Relaxed surfaces of Mg8S9Cd2Se (P3m1)

Miller indices refer to the conventional cell with roughly a = 4.1 Å, c = 32.8 Å. A slab's termination, or an adsorbate's site, needn't be the most stable one. Unless it was free, the lattice is the bulk crystal's, which may come from another functional.

A (10-10) slab (6 Cd, 24 Mg, 27 S and 3 Se atoms), relaxed in r2SCAN with the first 20 atoms held:
60
Lattice="4.0725 0 0 0 32.7744 0 0 0 22.6094" pbc="T T F"
Mg 2.036 -0.002 10.717
S 2.036 2.454 10.717
Mg 2.036 6.395 10.717
S 2.036 8.85 10.717
Mg 2.036 12.791 10.717
S 2.036 15.246 10.717
Mg 2.036 19.188 10.717
S 2.036 21.643 10.717
Cd 2.036 25.744 10.717
Se 2.036 28.399 10.717
Mg 0 3.197 11.893
S 0 5.652 11.893
Mg 0 9.593 11.893
S 0 12.048 11.893
Mg 0 15.989 11.893
S 0 18.444 11.893
Mg 0 22.381 11.893
S 0 24.84 11.893
Cd 0 29.494 11.893
S 0 32.039 11.893
Se 0 28.604 6.682
S 0 2.468 7.186
S 0 8.936 7.166
S 0 15.357 7.167
S 0 21.811 7.197
Mg 0 6.672 7.646
Mg 0 13.094 7.648
Cd 0 26.231 7.562
Mg 0 0.2 7.68
Mg 0 19.546 7.676
Cd 2.036 29.273 8.186
Mg 2.036 3.13 8.303
Mg 2.036 9.561 8.309
Mg 2.036 15.98 8.309
Mg 2.036 22.457 8.317
S 2.036 24.976 8.28
S 2.036 5.624 8.374
S 2.036 12.047 8.374
S 2.036 18.47 8.37
S 2.036 31.91 8.404
S 0 2.454 14.235
S 0 8.855 14.236
S 0 15.261 14.239
S 0 21.689 14.246
Mg 0 6.37 14.299
Mg 0 12.772 14.299
Mg 0 19.191 14.293
Mg 0 32.74 14.3
Cd 0 25.652 14.372
Se 0 28.399 14.357
Mg 2.036 3.494 14.971
Mg 2.036 9.895 14.968
Mg 2.036 16.31 14.96
Mg 2.036 22.734 14.982
Cd 2.036 29.808 15.06
S 2.036 5.757 15.449
S 2.036 12.159 15.448
S 2.036 18.576 15.441
S 2.036 32.176 15.475
S 2.036 24.968 15.648

A (11-20) slab (12 Cd, 48 Mg, 54 S and 6 Se atoms), relaxed in r2SCAN:
120
Lattice="7.0538 0 0 0 32.7744 0 0 0 24.5613" pbc="T T F"
Se 6.838 28.425 6.579
S 2.484 24.884 6.892
S 6.975 21.682 7.146
S 2.416 31.994 7.116
S 6.973 2.432 7.17
S 2.431 5.618 7.185
S 6.981 8.826 7.186
S 2.426 12.049 7.186
S 6.987 15.274 7.186
S 2.435 18.486 7.175
Cd 1.921 29.607 7.35
Cd 0.39 26.056 7.417
Mg 0.302 0.158 7.619
Mg 2.05 3.341 7.642
Mg 0.304 6.545 7.643
Mg 2.047 9.767 7.642
Mg 0.308 12.993 7.641
Mg 2.057 16.209 7.638
Mg 0.309 19.413 7.626
Mg 2.028 22.655 7.571
Cd 5.874 29.292 8.865
Cd 3.558 25.663 9.015
Mg 5.871 22.435 9.149
S 5.975 24.911 9.134
Se 3.434 28.347 9.056
Mg 5.853 3.098 9.2
Mg 3.541 6.318 9.207
Mg 5.865 9.538 9.202
Mg 3.546 12.763 9.2
Mg 5.866 15.991 9.199
Mg 3.548 19.23 9.182
S 5.901 31.858 9.224
Mg 3.55 32.614 9.167
S 3.513 2.317 9.281
S 5.886 5.564 9.301
S 3.518 8.787 9.299
S 5.892 12.009 9.297
S 3.523 15.232 9.298
S 5.888 18.46 9.295
S 3.51 21.706 9.253
Se 6.973 28.382 11.114
S 7.048 2.294 11.231
S 2.345 5.527 11.242
S 0.01 8.772 11.245
S 2.346 12.009 11.245
S 0.013 15.243 11.245
S 2.353 18.479 11.237
S 7.048 21.7 11.228
S 2.418 24.888 11.187
S 2.366 31.89 11.229
Mg 2.342 3.057 11.323
Mg 0.008 6.309 11.33
Mg 2.349 9.548 11.327
Mg 0.007 12.78 11.324
Mg 2.354 16.013 11.321
Mg 0.005 19.236 11.317
Mg 2.353 22.431 11.308
Cd 0.023 25.729 11.282
Cd 2.367 29.331 11.262
Mg 0 32.595 11.292
Mg 5.869 3.057 13.239
Mg 3.535 6.309 13.231
Mg 5.875 9.548 13.235
Mg 3.534 12.78 13.237
Mg 5.881 16.013 13.24
Mg 3.532 19.236 13.244
S 3.521 2.294 13.33
S 5.872 5.527 13.319
S 3.537 8.772 13.316
S 5.873 12.009 13.316
S 3.54 15.243 13.316
S 5.88 18.479 13.325
S 3.521 21.7 13.334
Mg 5.88 22.431 13.254
Cd 3.55 25.729 13.28
Cd 5.894 29.331 13.299
S 5.893 31.89 13.332
Mg 3.527 32.595 13.269
S 5.945 24.888 13.374
Se 3.446 28.382 13.447
S 7.04 2.317 15.28
S 2.359 5.564 15.26
S 7.045 8.787 15.262
S 2.365 12.009 15.264
S 7.05 15.232 15.263
S 2.361 18.46 15.267
S 7.037 21.706 15.308
S 2.374 31.858 15.337
Mg 2.326 3.098 15.361
Mg 0.015 6.318 15.355
Mg 2.339 9.538 15.36
Mg 0.019 12.763 15.361
Mg 2.339 15.991 15.363
Mg 0.021 19.23 15.38
Mg 2.344 22.435 15.413
S 2.448 24.911 15.427
Mg 0.023 32.614 15.395
Cd 0.031 25.663 15.546
Se 6.961 28.347 15.505
Cd 2.347 29.292 15.696
Mg 3.829 0.158 16.942
Mg 5.577 3.341 16.919
Mg 3.831 6.545 16.918
Mg 5.574 9.767 16.919
Mg 3.835 12.993 16.92
Mg 5.584 16.209 16.923
Mg 3.836 19.413 16.936
Mg 5.555 22.655 16.99
Cd 3.917 26.056 17.144
Cd 5.448 29.607 17.211
S 3.446 2.432 17.391
S 5.958 5.618 17.376
S 3.454 8.826 17.376
S 5.953 12.049 17.376
S 3.46 15.274 17.376
S 5.962 18.486 17.386
S 3.448 21.682 17.415
S 5.942 31.994 17.445
S 6.011 24.884 17.669
Se 3.311 28.425 17.983

A (11-21) slab (12 Cd, 48 Mg, 54 S and 6 Se atoms), relaxed in r2SCAN with the first 44 atoms held:
120
Lattice="7.0538 0 0 3.5269 32.8376 0 0 0 26.4162" pbc="T T F"
Se 7.054 28.092 11.029
Cd 9.405 29.185 11.097
S 9.405 31.725 11.255
Mg 7.054 32.456 11.3
S 3.527 2.071 11.452
Mg 5.878 2.812 11.499
S 5.878 5.262 11.651
Mg 3.527 6.004 11.697
S 3.527 8.454 11.849
Mg 5.878 9.195 11.895
S 5.878 11.646 12.047
Mg 3.527 12.387 12.093
S 3.527 14.838 12.246
Mg 5.878 15.58 12.292
S 5.878 18.03 12.444
Mg 3.527 18.772 12.49
S 3.527 21.223 12.642
Mg 5.878 21.959 12.688
S 5.878 24.414 12.841
Cd 3.527 25.316 12.897
Se 3.527 27.966 13.061
Cd 5.878 29.058 13.129
S 5.878 31.598 13.287
Mg 3.527 32.33 13.332
S 7.054 1.944 13.485
Mg 2.351 2.686 13.531
S 2.351 5.136 13.683
Mg 7.054 5.877 13.729
S 7.054 8.328 13.881
Mg 2.351 9.069 13.927
S 2.351 11.52 14.08
Mg 7.054 12.261 14.126
S 7.054 14.712 14.278
Mg 2.351 15.453 14.324
S 2.351 17.904 14.476
Mg 7.054 18.646 14.522
S 7.054 21.096 14.675
Mg 2.351 21.833 14.72
S 9.405 24.288 14.873
Cd 7.054 25.19 14.929
Se 7.054 27.84 15.094
Cd 9.405 28.932 15.162
S 9.405 31.472 15.319
Mg 7.054 32.204 15.365
S 5.974 0.087 7.06
S 3.243 2.506 7.327
Mg 3.702 0.226 7.547
S 5.961 5.155 7.546
Mg 5.678 2.658 7.624
S 3.51 8.552 7.734
Mg 3.883 6.184 7.943
S 5.942 11.87 7.96
Mg 5.586 9.538 8.227
S 3.457 15.089 8.168
Mg 3.816 12.763 8.45
S 5.949 18.3 8.366
Mg 5.589 15.979 8.643
S 3.456 21.522 8.564
S 5.96 24.797 8.592
Se 3.268 28.386 8.683
Mg 3.825 19.207 8.841
Mg 5.551 22.493 9.031
Cd 3.866 25.945 9.182
S 5.88 31.814 9.214
Mg 10.559 32.705 9.164
Cd 5.527 29.364 9.333
Mg 2.365 3.018 9.455
Mg 7.012 5.967 9.541
S 7.144 2.234 9.616
S 2.351 5.442 9.676
S 7.034 8.483 9.838
Mg 2.353 9.159 9.77
S 2.363 11.678 10.043
Mg 7.073 12.435 10.013
S 7.055 14.922 10.249
Mg 2.343 15.672 10.222
S 2.347 18.151 10.443
Mg 7.053 18.901 10.418
S 7.038 21.391 10.617
Mg 9.402 22.111 10.614
S 9.45 24.598 10.762
Cd 7.048 25.404 10.756
S 3.527 1.803 15.513
Mg 5.892 2.548 15.581
S 5.885 5.006 15.715
Mg 3.53 5.751 15.772
S 3.527 8.217 15.903
Mg 5.883 8.939 15.974
S 5.878 11.412 16.096
Mg 3.523 12.126 16.176
S 3.529 14.607 16.292
Mg 5.882 15.326 16.377
S 5.875 17.821 16.503
Mg 3.51 18.516 16.588
S 3.49 21.022 16.736
Mg 5.873 21.645 16.778
S 5.852 24.136 16.919
Cd 3.474 24.961 17.012
Mg 3.906 32.318 16.975
Se 3.681 27.681 17.148
Mg 2.054 2.716 17.198
Mg 7.36 5.907 17.399
Cd 6.091 28.857 17.385
S 6.015 31.323 17.394
S 7.006 1.701 17.577
Mg 2.057 9.089 17.606
S 2.434 4.953 17.786
Mg 7.345 12.272 17.807
S 6.977 8.153 17.987
Mg 2.061 15.452 18.009
S 2.428 11.346 18.186
Mg 7.357 18.658 18.221
S 6.974 14.535 18.382
Mg 9.085 21.933 18.438
S 2.43 17.716 18.59
S 6.984 20.931 18.797
Cd 7.146 25.103 18.762
Cd 9.048 27.685 18.936
S 9.427 24.219 19.163
Se 6.72 27.531 19.709

A (10-11) slab (6 Cd, 24 Mg, 27 S and 3 Se atoms), relaxed in r2SCAN with the first 24 atoms held:
60
Lattice="4.0725 0 0 2.0363 32.9636 0 0 0 25.688" pbc="T T F"
S 4.073 17.835 10.8
Mg 4.073 21.749 11.222
Mg 2.036 32.207 11.164
S 4.073 1.685 11.427
S 4.073 24.195 11.485
Mg 4.073 5.603 11.849
Cd 4.073 28.821 11.983
S 4.073 8.044 12.112
S 4.073 31.352 12.255
Mg 4.073 11.963 12.533
Mg 2.036 2.298 12.676
S 4.073 14.404 12.796
S 2.036 4.739 12.938
Mg 4.073 18.323 13.218
Mg 2.036 8.657 13.36
S 4.073 20.764 13.48
S 2.036 11.098 13.623
Cd 4.073 24.842 13.919
Mg 2.036 15.017 14.044
Se 4.073 27.482 14.203
S 2.036 17.458 14.307
Mg 2.036 21.372 14.728
Mg 4.073 31.829 14.671
S 2.036 1.308 14.934
Se 4.073 31.245 5.449
Cd 2.036 30.442 6.686
Mg 4.073 32.794 7.667
S 2.036 2.212 7.838
S 2.036 8.44 8.575
Mg 2.036 6.097 8.763
S 2.036 31.873 8.805
Mg 4.073 2.534 9.036
S 2.036 14.843 9.278
S 4.073 5.066 9.475
Mg 2.036 12.518 9.481
Mg 4.073 8.919 9.76
S 2.036 21.249 10.036
S 4.073 11.434 10.133
Mg 2.036 18.94 10.171
Se 2.036 28.076 10.444
Mg 4.073 15.341 10.46
Cd 2.036 25.625 10.963
Cd 2.036 28.855 15.049
S 2.036 23.834 15.121
Mg 2.036 5.222 15.379
S 2.036 7.718 15.636
Mg 4.073 2.32 15.711
S 2.036 31.097 15.823
Mg 2.036 11.562 16.073
S 2.036 14.086 16.325
S 4.073 4.504 16.479
Mg 4.073 8.666 16.456
Mg 2.036 17.843 16.743
S 2.036 20.353 16.981
S 4.073 10.884 17.179
Mg 4.073 14.989 17.185
Cd 2.036 23.631 17.601
S 4.073 17.227 17.895
Mg 4.073 20.965 18.052
S 4.073 23.172 18.936
